Relaxed structures: WSe2 on Mo0.5W0.5Se2

In the stack, the two sheets are strained by up to about 3% to share a cell.

The stack (Mo6Se50W19), relaxed in r2SCAN+rVV10:
75
Lattice="11.6875 0 0 5.8433 10.122 0 0 0 24.2119" pbc="T T F"
Se 7.791 0.003 7.024
Se 4.871 1.684 7.021
Se 10.712 1.689 7.024
Se 7.793 3.371 7.021
Se 13.634 3.376 7.024
Se 4.868 5.063 7.024
Se 10.715 5.058 7.021
Se 13.637 6.745 7.021
Se 7.79 6.75 7.024
Se 4.871 8.433 7.021
Se 10.712 8.437 7.024
Se 7.792 10.119 7.021
W 5.84 0.006 8.663
Mo 2.926 1.68 8.663
W 8.761 1.694 8.663
Mo 5.847 3.368 8.664
W 11.685 3.381 8.663
Mo 8.769 5.055 8.663
W 14.606 5.068 8.664
Mo 11.691 6.742 8.663
W 5.839 6.754 8.664
W 8.762 8.44 8.663
Mo 14.611 8.429 8.663
Mo 5.846 10.115 8.662
Se 7.788 0.005 10.303
Se 4.872 1.683 10.308
Se 10.713 1.691 10.296
Se 1.95 3.374 10.301
Se 7.794 3.375 10.307
Se 4.868 5.063 10.306
Se 10.718 5.061 10.306
Se 7.789 6.75 10.305
Se 13.636 6.746 10.309
Se 10.712 8.437 10.306
Se 16.554 8.432 10.304
Se 7.792 10.115 10.303
Se 2.109 0.693 13.858
Se 10.648 1.466 13.862
Se 7.501 2.244 13.853
Se 4.355 3.028 13.852
Se 12.893 3.806 13.857
Se 9.746 4.58 13.854
Se 6.603 5.36 13.851
Se 15.145 6.139 13.852
Se 11.996 6.918 13.851
Se 8.851 7.697 13.853
Se 5.708 8.475 13.857
Se 14.247 9.251 13.855
Se 11.099 10.033 13.851
W 0.311 0.17 15.547
W 8.85 0.947 15.546
W 5.703 1.727 15.545
W 2.558 2.507 15.546
W 11.097 3.285 15.547
W 7.951 4.063 15.544
W 4.805 4.842 15.545
W 13.346 5.622 15.545
W 10.199 6.398 15.544
W 7.054 7.177 15.545
W 15.594 7.955 15.545
W 12.447 8.734 15.544
W 9.301 9.514 15.545
Se 2.108 0.689 17.236
Se 10.649 1.468 17.236
Se 7.502 2.247 17.235
Se 4.355 3.025 17.236
Se 12.896 3.803 17.236
Se 9.749 4.582 17.236
Se 6.603 5.361 17.236
Se 15.144 6.139 17.236
Se 11.997 6.918 17.235
Se 8.851 7.696 17.235
Se 5.704 8.475 17.236
Se 14.245 9.254 17.236
Se 11.098 10.032 17.235
